Relaxed structures: Na4ZnAs2

In Na4ZnAs2, every As atom was replaced by P, Sb or Bi. Each began in the structure of Na4ZnAs2, and the atoms and the lattice relaxed within its symmetry.

Na4ZnAs2 (R-3m), relaxed in HSE06 (VASP):
{"group": "R-3m", "cell": {"a": 5.1, "c": 25.271}, "sites": [["As", "6c", 0, 0, 0.091], ["Na", "6c", 0, 0, 0.2086], ["Na", "6c", 0, 0, 0.3999], ["Zn", "3a", 0, 0, 0]]}

Na4ZnAs2 (R-3m), relaxed in PBEsol (GPAW):
{"group": "R-3m", "cell": {"a": 5.071, "c": 25.06}, "sites": [["As", "6c", 0, 0, 0.0912], ["Na", "6c", 0, 0, 0.2093], ["Na", "6c", 0, 0, 0.3956], ["Zn", "3a", 0, 0, 0]]}

Na4ZnAs2 (R-3m), relaxed in SOGGA (VASP):
{"group": "R-3m", "cell": {"a": 5.055, "c": 24.941}, "sites": [["As", "6c", 0, 0, 0.0914], ["Na", "6c", 0, 0, 0.2095], ["Na", "6c", 0, 0, 0.3948], ["Zn", "3a", 0, 0, 0]]}

Na4ZnP2 (R-3m), relaxed in PBEsol (GPAW):
{"group": "R-3m", "cell": {"a": 4.955, "c": 24.336}, "sites": [["Na", "6c", 0, 0, 0.2085], ["Na", "6c", 0, 0, 0.3965], ["P", "6c", 0, 0, 0.0901], ["Zn", "3a", 0, 0, 0]]}

Na4ZnP2 (R-3m), relaxed in r2SCAN (VASP):
{"group": "R-3m", "cell": {"a": 4.953, "c": 24.357}, "sites": [["Na", "6c", 0, 0, 0.2079], ["Na", "6c", 0, 0, 0.3976], ["P", "6c", 0, 0, 0.0899], ["Zn", "3a", 0, 0, 0]]}

Na4ZnP2 (R-3m), relaxed in SOGGA (VASP):
{"group": "R-3m", "cell": {"a": 4.939, "c": 24.232}, "sites": [["Na", "6c", 0, 0, 0.2085], ["Na", "6c", 0, 0, 0.3959], ["P", "6c", 0, 0, 0.0902], ["Zn", "3a", 0, 0, 0]]}

Na4ZnSb2 (R-3m), relaxed in HSE06 (VASP):
{"group": "R-3m", "cell": {"a": 5.404, "c": 27.121}, "sites": [["Na", "6c", 0, 0, 0.2097], ["Na", "6c", 0, 0, 0.4], ["Sb", "6c", 0, 0, 0.0918], ["Zn", "3a", 0, 0, 0]]}

Na4ZnSb2 (R-3m), relaxed in PBEsol (GPAW):
{"group": "R-3m", "cell": {"a": 5.346, "c": 26.789}, "sites": [["Na", "6c", 0, 0, 0.2101], ["Na", "6c", 0, 0, 0.3945], ["Sb", "6c", 0, 0, 0.092], ["Zn", "3a", 0, 0, 0]]}

Na4ZnSb2 (R-3m), relaxed in r2SCAN (VASP):
{"group": "R-3m", "cell": {"a": 5.369, "c": 26.981}, "sites": [["Na", "6c", 0, 0, 0.2094], ["Na", "6c", 0, 0, 0.3947], ["Sb", "6c", 0, 0, 0.0916], ["Zn", "3a", 0, 0, 0]]}

Na4ZnSb2 (R-3m), relaxed in SOGGA (VASP):
{"group": "R-3m", "cell": {"a": 5.336, "c": 26.701}, "sites": [["Na", "6c", 0, 0, 0.2104], ["Na", "6c", 0, 0, 0.3934], ["Sb", "6c", 0, 0, 0.0923], ["Zn", "3a", 0, 0, 0]]}

Na4ZnBi2 (R-3m), relaxed in PBEsol (GPAW):
{"group": "R-3m", "cell": {"a": 5.452, "c": 27.261}, "sites": [["Bi", "6c", 0, 0, 0.0934], ["Na", "6c", 0, 0, 0.2119], ["Na", "6c", 0, 0, 0.3931], ["Zn", "3a", 0, 0, 0]]}

Na4ZnBi2 (R-3m), relaxed in r2SCAN (VASP):
{"group": "R-3m", "cell": {"a": 5.457, "c": 27.438}, "sites": [["Bi", "6c", 0, 0, 0.0929], ["Na", "6c", 0, 0, 0.2108], ["Na", "6c", 0, 0, 0.3934], ["Zn", "3a", 0, 0, 0]]}

Na4ZnBi2 (R-3m), relaxed in SOGGA (VASP):
{"group": "R-3m", "cell": {"a": 5.432, "c": 27.068}, "sites": [["Bi", "6c", 0, 0, 0.0938], ["Na", "6c", 0, 0, 0.2126], ["Na", "6c", 0, 0, 0.3911], ["Zn", "3a", 0, 0, 0]]}

Na4ZnP2 (R-3m), held on the lattice of Na4ZnAs2, relaxed in HSE06 (VASP):
{"group": "R-3m", "cell": {"a": 5.101, "c": 25.268}, "sites": [["Na", "6c", 0, 0, 0.2078], ["Na", "6c", 0, 0, 0.4009], ["P", "6c", 0, 0, 0.0884], ["Zn", "3a", 0, 0, 0]]}

Na4ZnP2 (R-3m), held on the lattice of Na4ZnAs2, relaxed in PBEsol (GPAW):
{"group": "R-3m", "cell": {"a": 5.071, "c": 25.06}, "sites": [["Na", "6c", 0, 0, 0.2082], ["Na", "6c", 0, 0, 0.397], ["P", "6c", 0, 0, 0.0884], ["Zn", "3a", 0, 0, 0]]}

Na4ZnP2 (R-3m), held on the lattice of Na4ZnAs2, relaxed in r2SCAN (VASP):
{"group": "R-3m", "cell": {"a": 5.069, "c": 25.1}, "sites": [["Na", "6c", 0, 0, 0.2077], ["Na", "6c", 0, 0, 0.3971], ["P", "6c", 0, 0, 0.0881], ["Zn", "3a", 0, 0, 0]]}

Na4ZnP2 (R-3m), held on the lattice of Na4ZnAs2, relaxed in SOGGA (VASP):
{"group": "R-3m", "cell": {"a": 5.055, "c": 24.942}, "sites": [["Na", "6c", 0, 0, 0.2082], ["Na", "6c", 0, 0, 0.3967], ["P", "6c", 0, 0, 0.0886], ["Zn", "3a", 0, 0, 0]]}
